Relaxed point defects in Sc4C3 (I-43d)

Each is one defect in a periodic cell, named by the atoms that it adds and removes. Nearby atoms may have rearranged, and its site needn't be the most stable one. Unless it was free, the lattice is the bulk crystal's, which may come from another functional.

One C vacancy (C23Sc32, charge +4), loosely relaxed in r2SCAN+rVV10:
55
Lattice="-7.1827 -7.1827 0 -7.1827 0 -7.1827 0 -7.1827 -7.1827" pbc="T T T"
Sc -14.065 -13.943 -14.05
Sc -9.333 -8.581 -12.946
C -9.798 -10.739 -12.592
Sc -12.198 -12.035 -12.094
C -7.103 -5.444 -11.734
Sc -7.513 -10.395 -11.155
Sc -6.884 -7.608 -11.1
C -12.547 -9.923 -10.822
C -9.006 -8.094 -10.757
Sc -10.36 -10.386 -10.442
Sc -11.154 -7.55 -10.446
Sc -3.967 -7.635 -10.243
C -10.796 -12.599 -10.047
Sc -8.635 -12.927 -9.364
Sc -8.613 -5.753 -9.32
Sc -5.76 -5.023 -9.31
C -8.034 -10.776 -8.983
C -6.329 -7.162 -8.953
C -8.048 -3.592 -8.984
Sc -12.942 -9.344 -8.657
Sc -5.8 -9.311 -8.611
Sc -8.633 -8.623 -8.606
C -3.614 -8.97 -8.119
C -10.795 -8.95 -7.923
Sc -11.151 -6.733 -7.726
Sc -10.362 -11.164 -7.528
Sc -3.972 -6.816 -7.523
Sc -10.422 -3.955 -7.541
C -1.822 -6.273 -7.212
C -5.347 -11.91 -7.136
C -9.05 -6.33 -7.135
C -5.365 -4.445 -7.146
Sc -7.513 -11.155 -6.811
Sc -6.835 -6.799 -6.814
Sc -7.559 -3.912 -6.81
C -7.145 -8.989 -6.321
C -7.104 -1.74 -6.234
Sc -5.016 -2.331 -5.876
Sc -5 -9.287 -5.768
Sc -9.268 -8.654 -5.807
C -4.439 -7.183 -5.393
C -2.618 -3.628 -5.378
Sc -2.15 -5.785 -5.021
Sc -9.27 -5.713 -4.979
Sc -5.002 -5.081 -5.016
C -7.147 -5.378 -4.466
Sc -7.56 -10.454 -3.976
Sc -6.835 -7.569 -3.973
C -9.049 -8.039 -3.652
C -5.347 -2.456 -3.652
Sc -3.239 -3.227 -3.246
C -3.613 -5.397 -2.667
Sc -5.799 -5.056 -2.176
C -6.331 -7.205 -1.834
Sc -1.432 -1.431 -1.466

One C vacancy (C23Sc32, charge +1, atomic moments summing to 0.7 μB), loosely relaxed in r2SCAN+rVV10:
55
Lattice="-7.1827 -7.1827 0 -7.1827 0 -7.1827 0 -7.1827 -7.1827" pbc="T T T"
Sc -14.056 -13.968 -14.031
Sc -9.338 -8.605 -12.938
C -9.839 -10.764 -12.582
Sc -12.191 -12.19 -12.169
C -7.158 -5.418 -11.688
Sc -7.527 -10.407 -11.153
Sc -6.875 -7.581 -11.119
C -12.559 -9.899 -10.793
C -9.005 -8.103 -10.759
Sc -10.39 -10.401 -10.433
Sc -3.964 -7.578 -10.391
Sc -11.149 -7.534 -10.415
C -10.781 -12.593 -9.979
Sc -8.629 -12.934 -9.365
Sc -8.617 -5.744 -9.331
Sc -5.753 -5.024 -9.342
C -8.069 -10.776 -8.984
C -6.287 -7.173 -8.975
C -8.062 -3.592 -8.984
Sc -12.936 -9.343 -8.626
Sc -5.773 -9.325 -8.629
Sc -8.627 -8.616 -8.604
C -3.609 -8.988 -8.128
C -10.78 -8.957 -7.993
Sc -11.148 -6.79 -7.578
Sc -3.965 -6.832 -7.554
Sc -10.39 -11.149 -7.537
Sc -10.415 -3.97 -7.542
C -8.989 -6.291 -7.178
C -1.82 -6.265 -7.21
C -5.376 -4.469 -7.175
C -5.37 -11.788 -7.15
Sc -7.526 -11.143 -6.815
Sc -6.82 -6.799 -6.823
Sc -7.546 -3.926 -6.818
C -7.144 -8.98 -6.309
C -7.158 -1.765 -6.281
Sc -5.002 -9.325 -5.752
Sc -9.282 -8.628 -5.775
Sc -5.008 -2.175 -5.8
C -4.454 -7.183 -5.393
C -2.657 -3.604 -5.387
Sc -2.155 -5.762 -5.031
Sc -9.284 -5.74 -5.011
Sc -5.004 -5.041 -5.033
C -7.147 -5.387 -4.478
Sc -7.547 -10.44 -3.967
Sc -6.819 -7.568 -3.963
C -8.986 -8.077 -3.608
C -5.371 -2.581 -3.637
Sc -3.232 -3.214 -3.244
C -3.608 -5.379 -2.658
Sc -5.772 -5.042 -2.158
C -6.287 -7.194 -1.811
Sc -1.435 -1.439 -1.455

One Sc vacancy (C24Sc31, charge -3), relaxed in r2SCAN+rVV10:
55
Lattice="-7.1827 -7.1827 0 -7.1827 0 -7.1827 0 -7.1827 -7.1827" pbc="T T T"
Sc -9.331 -8.622 -12.923
C -9.891 -10.779 -12.574
Sc -12.261 -12.258 -12.251
C -7.194 -5.332 -11.502
Sc -6.847 -7.516 -11.306
Sc -7.524 -10.397 -11.173
C -12.565 -9.901 -10.794
C -8.978 -8.081 -10.777
Sc -10.424 -10.418 -10.441
Sc -11.165 -7.514 -10.39
Sc -3.939 -7.543 -10.368
C -10.773 -12.556 -9.905
Sc -8.62 -5.727 -9.372
Sc -5.764 -5.043 -9.374
Sc -8.629 -12.918 -9.342
C -8.047 -10.785 -8.988
C -6.288 -7.205 -9.02
C -8.078 -3.554 -8.949
Sc -5.743 -9.358 -8.631
Sc -12.928 -9.337 -8.646
Sc -8.627 -8.626 -8.614
C -10.788 -8.992 -8.05
C -3.544 -8.958 -8.107
Sc -10.375 -3.947 -7.555
Sc -10.4 -11.173 -7.522
Sc -11.33 -6.851 -7.514
Sc -3.976 -6.817 -7.527
C -5.324 -11.525 -7.192
C -9.016 -6.316 -7.219
C -1.925 -6.135 -7.208
C -5.367 -4.549 -7.192
Sc -7.511 -11.303 -6.851
Sc -6.853 -6.839 -6.863
Sc -7.521 -3.969 -6.809
C -7.202 -9.008 -6.322
C -7.2 -1.919 -6.152
Sc -5.047 -9.369 -5.771
Sc -5.033 -2.133 -5.756
Sc -9.358 -8.612 -5.739
C -4.514 -7.199 -5.374
C -2.697 -3.585 -5.366
C -11.506 -7.195 -5.324
Sc -9.381 -5.764 -5.059
Sc -2.142 -5.74 -5.045
Sc -5.02 -5.033 -5.022
C -7.197 -5.378 -4.544
Sc -6.811 -7.523 -3.974
Sc -7.556 -10.377 -3.949
C -5.364 -2.701 -3.594
C -8.945 -8.111 -3.548
Sc -3.208 -3.188 -3.215
C -3.58 -5.35 -2.727
Sc -5.742 -5.028 -2.144
C -6.115 -7.194 -1.939
Sc -1.348 -1.354 -1.341

One interstitial C atom (C25Sc32, charge +2), loosely relaxed in r2SCAN+rVV10:
57
Lattice="-7.1827 -7.1827 0 -7.1827 0 -7.1827 0 -7.1827 -7.1827" pbc="T T T"
Sc -14.065 -13.996 -14.036
Sc -9.35 -8.615 -12.925
C -9.854 -10.763 -12.569
Sc -12.233 -12.093 -12.134
C -7.194 -5.381 -11.607
Sc -7.543 -10.415 -11.149
Sc -6.884 -7.565 -11.098
C -12.556 -9.907 -10.8
C -9.004 -8.108 -10.759
Sc -10.394 -10.404 -10.418
Sc -11.151 -7.552 -10.432
Sc -3.93 -7.6 -10.279
C -10.781 -12.588 -9.926
Sc -8.603 -5.726 -9.378
Sc -8.626 -12.928 -9.349
Sc -5.761 -5.023 -9.32
C -8.06 -10.776 -8.978
C -6.273 -7.186 -8.97
C -8.061 -3.592 -8.985
Sc -5.776 -9.35 -8.62
Sc -12.943 -9.348 -8.635
Sc -8.625 -8.627 -8.606
C -3.605 -8.976 -8.107
C -10.779 -8.958 -8.012
Sc -11.106 -6.765 -7.677
Sc -10.393 -11.149 -7.537
Sc -3.966 -6.82 -7.531
Sc -10.415 -3.956 -7.542
C -1.818 -6.265 -7.196
C -8.959 -6.192 -7.213
C -5.374 -4.453 -7.155
C -5.378 -11.724 -7.149
Sc -7.544 -11.141 -6.809
Sc -6.813 -6.811 -6.828
Sc -7.573 -3.976 -6.838
C -7.209 -1.817 -6.363
C -7.16 -8.97 -6.304
Sc -5.014 -9.318 -5.771
Sc -9.283 -8.647 -5.756
Sc -5.066 -2.278 -5.83
C -12.308 -7.206 -5.362
C -4.473 -7.182 -5.389
C -11.021 -7.136 -5.379
C -2.66 -3.611 -5.387
Sc -2.165 -5.761 -5.034
Sc -9.273 -5.717 -5.023
Sc -5.015 -5.049 -5.003
C -7.151 -5.4 -4.461
Sc -7.57 -10.398 -3.95
Sc -6.816 -7.562 -3.949
C -8.97 -8.168 -3.57
C -5.379 -2.638 -3.628
Sc -3.23 -3.23 -3.236
C -3.606 -5.395 -2.667
Sc -5.778 -5.025 -2.155
C -6.281 -7.186 -1.804
Sc -1.42 -1.459 -1.401

One interstitial C atom (C25Sc32, charge +4), loosely relaxed in r2SCAN+rVV10:
57
Lattice="-7.1827 -7.1827 0 -7.1827 0 -7.1827 0 -7.1827 -7.1827" pbc="T T T"
Sc -14.04 -14.008 -13.986
Sc -9.34 -8.565 -13.006
C -9.83 -10.703 -12.52
Sc -12.215 -12.192 -12.151
C -7.335 -5.619 -11.603
C -8.104 -6.701 -11.335
Sc -7.589 -10.483 -11.161
Sc -6.321 -7.866 -11.093
C -12.639 -10.047 -10.812
C -8.83 -7.697 -10.799
Sc -10.467 -10.422 -10.387
Sc -11.193 -7.457 -10.322
Sc -3.8 -7.501 -10.323
C -10.75 -12.538 -9.864
Sc -8.59 -12.902 -9.331
Sc -8.681 -5.682 -9.288
Sc -5.755 -5.018 -9.281
C -8.094 -10.711 -8.985
C -8.023 -3.608 -8.996
C -6.132 -7.227 -8.939
Sc -12.971 -9.35 -8.656
Sc -5.735 -9.379 -8.558
Sc -8.576 -8.573 -8.545
C -10.768 -8.944 -8.219
C -3.558 -9.005 -8.023
Sc -10.421 -11.106 -7.609
Sc -4.011 -6.837 -7.564
Sc -11.184 -6.819 -7.507
Sc -10.439 -3.96 -7.495
C -8.999 -6.295 -7.168
C -1.832 -6.293 -7.2
C -5.384 -4.476 -7.15
C -5.427 -11.695 -7.092
Sc -7.599 -11.087 -6.843
Sc -6.825 -6.799 -6.82
Sc -7.568 -3.944 -6.813
C -7.198 -8.956 -6.309
C -7.166 -1.8 -6.346
Sc -4.978 -2.245 -5.846
Sc -5.038 -9.335 -5.719
Sc -9.337 -8.549 -5.737
C -2.71 -3.509 -5.429
C -11.682 -7.198 -5.307
C -4.452 -7.164 -5.33
Sc -2.506 -5.635 -5.188
Sc -9.368 -5.723 -5.021
Sc -5.144 -5.013 -4.971
C -7.234 -5.404 -4.465
Sc -7.632 -10.357 -3.951
Sc -6.829 -7.536 -3.948
C -8.931 -8.165 -3.566
C -5.429 -2.751 -3.609
Sc -3.27 -3.186 -3.229
C -3.629 -5.336 -2.663
Sc -5.767 -5.001 -2.114
C -6.249 -7.17 -1.802
Sc -1.413 -1.443 -1.405

One interstitial C atom (C25Sc32, charge -2), loosely relaxed in r2SCAN+rVV10:
57
Lattice="-7.1827 -7.1827 0 -7.1827 0 -7.1827 0 -7.1827 -7.1827" pbc="T T T"
Sc -14.086 -14.051 -14.011
Sc -9.392 -8.645 -12.922
C -9.912 -10.801 -12.555
Sc -12.221 -12.249 -12.204
C -7.315 -5.342 -11.555
Sc -7.572 -10.416 -11.135
Sc -6.904 -7.516 -11.119
C -12.589 -9.854 -10.771
C -9.043 -8.14 -10.749
Sc -10.442 -10.418 -10.415
Sc -11.176 -7.546 -10.388
Sc -3.988 -7.527 -10.434
C -10.803 -12.569 -9.851
Sc -8.645 -12.938 -9.353
Sc -8.642 -5.72 -9.383
Sc -5.786 -5.032 -9.346
C -8.104 -10.782 -8.974
C -6.249 -7.201 -8.982
C -8.078 -3.598 -8.975
Sc -5.772 -9.352 -8.614
Sc -12.967 -9.347 -8.602
Sc -8.644 -8.625 -8.593
C -10.8 -8.995 -8.075
C -3.62 -9.01 -8.041
Sc -3.988 -6.834 -7.559
Sc -10.444 -11.152 -7.53
Sc -11.172 -6.849 -7.519
Sc -10.44 -3.994 -7.526
C -5.413 -11.681 -7.166
C -8.897 -6.222 -7.245
C -1.857 -6.236 -7.194
C -5.411 -4.524 -7.173
Sc -6.815 -6.827 -6.851
Sc -7.571 -11.148 -6.814
Sc -7.577 -3.989 -6.839
C -7.315 -1.858 -6.389
C -7.168 -8.994 -6.343
Sc -5.042 -9.353 -5.753
Sc -9.304 -8.619 -5.699
Sc -5.045 -2.133 -5.749
C -12.408 -7.193 -5.386
C -10.996 -7.169 -5.383
C -4.498 -7.191 -5.382
C -2.73 -3.583 -5.388
Sc -9.302 -5.767 -5.072
Sc -2.208 -5.742 -5.023
Sc -5.042 -5.031 -5.012
C -7.166 -5.387 -4.412
Sc -7.573 -10.393 -3.93
Sc -6.822 -7.559 -3.916
C -5.412 -2.692 -3.602
C -8.906 -8.165 -3.525
Sc -3.257 -3.204 -3.239
C -3.623 -5.37 -2.715
Sc -5.775 -5.033 -2.152
C -6.258 -7.182 -1.785
Sc -1.461 -1.479 -1.384

One interstitial C atom (C25Sc32, charge +1, atomic moments summing to 0.7 μB), loosely relaxed in r2SCAN+rVV10:
57
Lattice="-7.1827 -7.1827 0 -7.1827 0 -7.1827 0 -7.1827 -7.1827" pbc="T T T"
Sc -14.067 -13.997 -14.034
Sc -9.355 -8.616 -12.926
C -9.855 -10.767 -12.571
Sc -12.231 -12.116 -12.164
C -7.204 -5.373 -11.61
Sc -7.55 -10.415 -11.145
Sc -6.884 -7.561 -11.102
C -12.554 -9.898 -10.794
C -9.013 -8.122 -10.756
Sc -10.398 -10.409 -10.421
Sc -3.947 -7.583 -10.351
Sc -11.154 -7.545 -10.41
C -10.78 -12.588 -9.927
Sc -8.628 -12.931 -9.356
Sc -8.607 -5.726 -9.373
Sc -5.758 -5.024 -9.337
C -8.073 -10.776 -8.978
C -6.259 -7.188 -8.976
C -8.059 -3.594 -8.981
Sc -5.769 -9.35 -8.622
Sc -12.94 -9.346 -8.621
Sc -8.628 -8.621 -8.599
C -3.604 -8.986 -8.096
C -10.779 -8.961 -8.016
Sc -11.125 -6.781 -7.613
Sc -3.967 -6.826 -7.55
Sc -10.399 -11.143 -7.534
Sc -10.414 -3.96 -7.543
C -5.383 -11.692 -7.156
C -8.921 -6.204 -7.227
C -1.827 -6.249 -7.2
C -5.373 -4.467 -7.162
Sc -7.55 -11.137 -6.811
Sc -6.808 -6.812 -6.835
Sc -7.566 -3.98 -6.84
C -7.212 -1.819 -6.354
C -7.158 -8.972 -6.308
Sc -5.017 -9.318 -5.771
Sc -5.059 -2.251 -5.8
Sc -9.283 -8.633 -5.731
C -12.335 -7.195 -5.372
C -4.46 -7.184 -5.389
C -11.02 -7.149 -5.385
C -2.667 -3.604 -5.385
Sc -2.171 -5.758 -5.032
Sc -9.278 -5.734 -5.045
Sc -5.018 -5.051 -5.003
C -7.154 -5.397 -4.458
Sc -7.564 -10.391 -3.94
Sc -6.812 -7.561 -3.94
C -8.927 -8.169 -3.553
C -5.382 -2.675 -3.621
Sc -3.229 -3.226 -3.234
C -3.605 -5.384 -2.676
Sc -5.771 -5.023 -2.155
C -6.263 -7.183 -1.797
Sc -1.426 -1.462 -1.405

One interstitial C atom (C25Sc32, charge +3, atomic moments summing to 0.7 μB), loosely relaxed in r2SCAN+rVV10:
57
Lattice="-7.1827 -7.1827 0 -7.1827 0 -7.1827 0 -7.1827 -7.1827" pbc="T T T"
Sc -14.043 -14 -13.985
Sc -9.329 -8.562 -12.99
C -9.828 -10.703 -12.527
Sc -12.234 -12.221 -12.146
C -7.327 -5.656 -11.593
C -8.168 -6.723 -11.362
Sc -7.584 -10.444 -11.142
Sc -6.384 -7.795 -11.034
C -12.639 -10.032 -10.812
C -8.789 -7.804 -10.774
Sc -10.469 -10.415 -10.395
Sc -11.178 -7.467 -10.342
Sc -3.818 -7.508 -10.338
C -10.756 -12.537 -9.874
Sc -8.597 -12.905 -9.342
Sc -8.674 -5.697 -9.297
Sc -5.755 -5.014 -9.281
C -8.092 -10.73 -8.975
C -8.024 -3.615 -9.005
C -6.121 -7.216 -8.91
Sc -5.731 -9.378 -8.559
Sc -12.968 -9.347 -8.646
Sc -8.568 -8.589 -8.552
C -10.766 -8.948 -8.233
C -3.559 -9.01 -8.027
Sc -10.429 -11.099 -7.605
Sc -4.01 -6.839 -7.569
Sc -11.177 -6.825 -7.52
Sc -10.438 -3.965 -7.494
C -8.99 -6.281 -7.171
C -1.832 -6.29 -7.208
C -5.427 -11.696 -7.095
C -5.386 -4.469 -7.148
Sc -7.603 -11.089 -6.837
Sc -6.816 -6.799 -6.804
Sc -7.571 -3.943 -6.81
C -7.172 -1.794 -6.373
C -7.192 -8.956 -6.306
Sc -4.993 -2.21 -5.813
Sc -5.036 -9.338 -5.72
Sc -9.336 -8.538 -5.735
C -2.7 -3.487 -5.431
C -11.644 -7.206 -5.33
C -4.469 -7.158 -5.339
Sc -2.5 -5.621 -5.203
Sc -9.367 -5.718 -5.021
Sc -5.145 -4.995 -4.967
C -7.231 -5.395 -4.455
Sc -7.63 -10.37 -3.966
Sc -6.824 -7.539 -3.946
C -8.934 -8.144 -3.565
C -5.413 -2.749 -3.607
Sc -3.262 -3.188 -3.227
C -3.622 -5.346 -2.667
Sc -5.772 -5.003 -2.115
C -6.251 -7.171 -1.801
Sc -1.416 -1.447 -1.41

One interstitial C atom (C25Sc32, charge -1, atomic moments summing to 0.7 μB), loosely relaxed in r2SCAN+rVV10:
57
Lattice="-7.1827 -7.1827 0 -7.1827 0 -7.1827 0 -7.1827 -7.1827" pbc="T T T"
Sc -14.092 -14.028 -14.014
Sc -9.387 -8.634 -12.923
C -9.902 -10.786 -12.561
Sc -12.23 -12.217 -12.215
C -7.282 -5.354 -11.572
Sc -7.579 -10.421 -11.136
Sc -6.909 -7.538 -11.116
C -12.584 -9.862 -10.775
C -9.041 -8.139 -10.751
Sc -10.437 -10.42 -10.418
Sc -3.973 -7.574 -10.399
Sc -11.176 -7.55 -10.393
C -10.806 -12.59 -9.898
Sc -8.651 -12.938 -9.356
Sc -8.634 -5.727 -9.376
Sc -5.784 -5.032 -9.347
C -8.113 -10.782 -8.973
C -6.266 -7.199 -8.983
C -8.083 -3.599 -8.973
Sc -5.781 -9.354 -8.61
Sc -12.965 -9.348 -8.601
Sc -8.651 -8.625 -8.592
C -3.622 -9.001 -8.065
C -10.804 -8.974 -8.042
Sc -11.156 -6.806 -7.551
Sc -3.991 -6.831 -7.554
Sc -10.439 -11.146 -7.528
Sc -10.438 -3.978 -7.531
C -5.416 -11.673 -7.17
C -8.915 -6.22 -7.236
C -1.857 -6.24 -7.196
C -5.404 -4.519 -7.172
Sc -7.58 -11.142 -6.81
Sc -6.82 -6.821 -6.845
Sc -7.575 -3.987 -6.837
C -7.283 -1.845 -6.374
C -7.173 -8.987 -6.33
Sc -5.041 -9.339 -5.756
Sc -9.305 -8.631 -5.703
Sc -5.049 -2.165 -5.737
C -12.399 -7.193 -5.381
C -11.018 -7.178 -5.382
C -4.49 -7.191 -5.382
C -2.72 -3.595 -5.385
Sc -9.304 -5.75 -5.063
Sc -2.203 -5.748 -5.025
Sc -5.041 -5.043 -5.009
C -7.171 -5.394 -4.429
Sc -7.574 -10.395 -3.928
Sc -6.823 -7.562 -3.921
C -5.414 -2.706 -3.597
C -8.917 -8.166 -3.53
Sc -3.254 -3.221 -3.233
C -3.622 -5.381 -2.695
Sc -5.782 -5.029 -2.157
C -6.269 -7.183 -1.782
Sc -1.453 -1.472 -1.389

One interstitial Sc atom (C24Sc33, charge +3), loosely relaxed in r2SCAN+rVV10:
57
Lattice="-7.1827 -7.1827 0 -7.1827 0 -7.1827 0 -7.1827 -7.1827" pbc="T T T"
Sc -9.678 -8.942 -13.034
C -10.067 -10.921 -12.584
Sc -8.136 -7.185 -12.57
Sc -12.215 -12.234 -12.209
C -7.245 -5.436 -11.566
Sc -7.605 -10.358 -11.128
C -12.581 -9.918 -10.777
C -8.931 -8.241 -10.802
Sc -6.503 -7.659 -10.846
Sc -10.432 -10.431 -10.394
Sc -11.12 -7.537 -10.432
Sc -3.842 -7.506 -10.361
C -10.757 -12.562 -9.842
Sc -8.606 -12.893 -9.383
Sc -8.568 -5.728 -9.394
Sc -5.727 -5.006 -9.313
C -8.078 -10.776 -8.978
C -8.037 -3.594 -8.978
C -6.08 -7.201 -8.861
Sc -12.909 -9.364 -8.643
Sc -8.606 -8.658 -8.574
Sc -5.731 -9.396 -8.518
C -10.756 -8.991 -8.116
C -3.538 -9.042 -7.997
Sc -10.432 -11.122 -7.563
Sc -11.025 -6.865 -7.597
Sc -10.447 -4.076 -7.587
Sc -3.938 -6.831 -7.524
C -5.44 -11.74 -7.225
C -8.934 -6.277 -7.232
C -1.748 -6.128 -7.155
C -5.398 -4.452 -7.18
Sc -13.685 -6.71 -7.111
Sc -7.546 -3.975 -6.851
Sc -7.605 -11.193 -6.829
Sc -6.8 -6.833 -6.806
C -7.245 -1.75 -6.391
C -7.223 -9.008 -6.309
Sc -5.146 -9.386 -5.728
Sc -9.35 -8.584 -5.724
Sc -5.031 -2.135 -5.748
C -11.587 -7.185 -5.387
C -4.54 -7.185 -5.387
C -2.885 -3.449 -5.374
Sc -9.35 -5.786 -5.051
Sc -5.146 -4.983 -5.046
Sc -2.495 -5.427 -4.923
C -7.223 -5.361 -4.465
Sc -6.8 -7.536 -3.969
Sc -7.547 -10.394 -3.923
C -8.933 -8.091 -3.543
C -5.44 -2.63 -3.55
Sc -3.264 -3.109 -3.188
C -3.538 -5.326 -2.777
Sc -5.731 -4.973 -2.257
C -6.08 -7.168 -1.913
Sc -1.385 -1.46 -1.381

One interstitial Sc atom (C24Sc33, charge +2, atomic moments summing to 0.8 μB), relaxed in r2SCAN+rVV10:
57
Lattice="-7.1827 -7.1827 0 -7.1827 0 -7.1827 0 -7.1827 -7.1827" pbc="T T T"
Sc -9.652 -8.924 -13.023
C -10.068 -10.916 -12.578
Sc -8.14 -7.185 -12.57
Sc -12.22 -12.239 -12.201
C -7.258 -5.413 -11.544
Sc -7.603 -10.361 -11.124
Sc -6.515 -7.669 -10.869
C -12.584 -9.919 -10.78
C -8.923 -8.26 -10.782
Sc -10.434 -10.427 -10.399
Sc -11.111 -7.541 -10.44
Sc -3.846 -7.502 -10.356
C -10.758 -12.557 -9.834
Sc -8.602 -12.893 -9.387
Sc -8.568 -5.721 -9.4
Sc -5.73 -5.008 -9.313
C -8.065 -10.776 -8.979
C -8.039 -3.593 -8.978
C -6.072 -7.195 -8.864
Sc -12.912 -9.361 -8.644
Sc -8.6 -8.659 -8.57
Sc -5.735 -9.389 -8.529
C -10.757 -8.994 -8.123
C -3.541 -9.04 -7.998
Sc -10.434 -11.125 -7.558
Sc -11.03 -6.867 -7.601
Sc -10.448 -4.069 -7.58
Sc -3.927 -6.829 -7.517
C -5.436 -11.735 -7.214
C -8.935 -6.278 -7.234
C -1.74 -6.108 -7.175
C -5.401 -4.451 -7.177
Sc -13.697 -6.699 -7.088
Sc -7.603 -11.19 -6.834
Sc -6.794 -6.835 -6.808
Sc -7.554 -3.978 -6.849
C -7.258 -1.773 -6.414
C -7.226 -9.01 -6.308
Sc -5.038 -2.131 -5.757
Sc -5.139 -9.389 -5.731
Sc -9.351 -8.584 -5.722
C -11.577 -7.186 -5.387
C -4.57 -7.184 -5.387
C -2.886 -3.453 -5.379
Sc -9.351 -5.786 -5.052
Sc -5.14 -4.979 -5.043
Sc -2.469 -5.446 -4.934
C -7.226 -5.359 -4.466
Sc -6.793 -7.535 -3.967
Sc -7.554 -10.391 -3.925
C -5.436 -2.633 -3.56
C -8.935 -8.091 -3.541
Sc -3.265 -3.118 -3.195
C -3.54 -5.33 -2.776
Sc -5.734 -4.98 -2.246
C -6.073 -7.174 -1.91
Sc -1.386 -1.465 -1.375

C in place of one Sc atom (C25Sc31, charge +1), loosely relaxed in r2SCAN+rVV10:
56
Lattice="-7.1827 -7.1827 0 -7.1827 0 -7.1827 0 -7.1827 -7.1827" pbc="T T T"
Sc -9.383 -8.523 -12.953
C -9.656 -10.7 -12.575
Sc -12.256 -12.293 -12.246
C -7.171 -5.319 -11.482
Sc -6.81 -7.48 -11.215
Sc -7.565 -10.441 -11.071
C -12.539 -9.779 -10.78
C -8.933 -8.079 -10.816
Sc -10.404 -10.409 -10.456
Sc -11.06 -7.573 -10.426
Sc -3.927 -7.542 -10.371
C -10.792 -12.537 -9.94
Sc -5.781 -5.072 -9.369
Sc -8.674 -12.914 -9.298
Sc -8.614 -5.73 -9.347
C -6.305 -7.188 -8.99
C -8.022 -10.777 -8.946
C -8.091 -3.575 -8.948
Sc -12.822 -9.526 -8.627
Sc -5.748 -9.336 -8.601
Sc -8.576 -8.627 -8.593
C -10.753 -8.955 -8.078
C -3.581 -8.945 -8.077
Sc -10.357 -11.158 -7.499
C -13.891 -7.791 -7.486
Sc -11.177 -6.822 -7.496
Sc -3.989 -6.788 -7.527
Sc -10.372 -3.933 -7.512
C -5.317 -11.502 -7.157
C -8.962 -6.228 -7.171
C -1.995 -6.028 -7.159
C -5.413 -4.391 -7.174
Sc -7.511 -11.304 -6.804
Sc -6.836 -6.836 -6.818
Sc -7.569 -3.944 -6.835
C -7.101 -1.549 -6.603
C -7.196 -8.982 -6.297
Sc -5.061 -9.347 -5.785
Sc -9.315 -8.594 -5.708
Sc -4.916 -2.126 -5.741
C -4.477 -7.187 -5.36
C -11.438 -7.199 -5.329
C -2.748 -3.539 -5.322
Sc -9.328 -5.759 -4.997
Sc -2.155 -5.703 -5.02
Sc -5.029 -5.019 -4.996
C -7.141 -5.42 -4.343
Sc -7.536 -10.372 -3.937
Sc -6.783 -7.556 -3.906
C -5.406 -2.662 -3.632
C -8.903 -8.043 -3.538
Sc -3.263 -3.232 -3.193
C -3.653 -5.407 -2.639
Sc -5.767 -4.979 -2.076
C -6.46 -7.221 -1.499
Sc -1.457 -1.444 -1.439

C in place of one Sc atom (C25Sc31, charge -1), loosely relaxed in r2SCAN+rVV10:
56
Lattice="-7.1827 -7.1827 0 -7.1827 0 -7.1827 0 -7.1827 -7.1827" pbc="T T T"
Sc -9.409 -8.551 -12.943
C -9.694 -10.727 -12.572
Sc -12.24 -12.265 -12.233
C -7.165 -5.32 -11.49
Sc -6.812 -7.489 -11.201
Sc -7.535 -10.424 -11.077
C -12.548 -9.819 -10.81
C -8.932 -8.074 -10.802
Sc -10.403 -10.402 -10.444
Sc -11.065 -7.553 -10.406
Sc -3.917 -7.543 -10.369
C -10.797 -12.531 -9.927
Sc -5.792 -5.08 -9.365
Sc -8.674 -12.899 -9.307
Sc -8.639 -5.712 -9.333
C -8.001 -10.781 -8.955
C -6.302 -7.184 -8.975
C -8.055 -3.568 -8.936
Sc -12.806 -9.563 -8.652
Sc -5.74 -9.338 -8.612
Sc -8.569 -8.614 -8.589
C -10.724 -9.001 -8.162
C -3.569 -8.941 -8.083
Sc -10.356 -11.15 -7.49
Sc -11.349 -6.893 -7.499
Sc -3.989 -6.793 -7.524
Sc -10.372 -3.935 -7.522
C -13.634 -7.904 -7.399
C -5.314 -11.515 -7.161
C -8.981 -6.27 -7.181
C -1.982 -6.047 -7.172
C -5.406 -4.397 -7.167
Sc -7.51 -11.294 -6.806
Sc -6.851 -6.828 -6.807
Sc -7.569 -3.894 -6.808
C -7.245 -1.562 -6.601
C -7.201 -8.99 -6.335
Sc -5.079 -9.335 -5.785
Sc -5.021 -2.034 -5.831
Sc -9.337 -8.59 -5.714
C -4.484 -7.178 -5.356
C -11.404 -7.163 -5.309
C -2.703 -3.549 -5.331
Sc -9.341 -5.771 -5.021
Sc -2.143 -5.71 -5.014
Sc -5.021 -5.005 -4.989
C -7.144 -5.415 -4.351
Sc -7.558 -10.368 -3.93
Sc -6.799 -7.54 -3.827
C -8.92 -8.093 -3.556
C -5.408 -2.574 -3.644
Sc -3.261 -3.18 -3.213
C -3.637 -5.365 -2.701
Sc -5.768 -5.048 -2.05
C -6.446 -7.254 -1.491
Sc -1.363 -1.366 -1.371
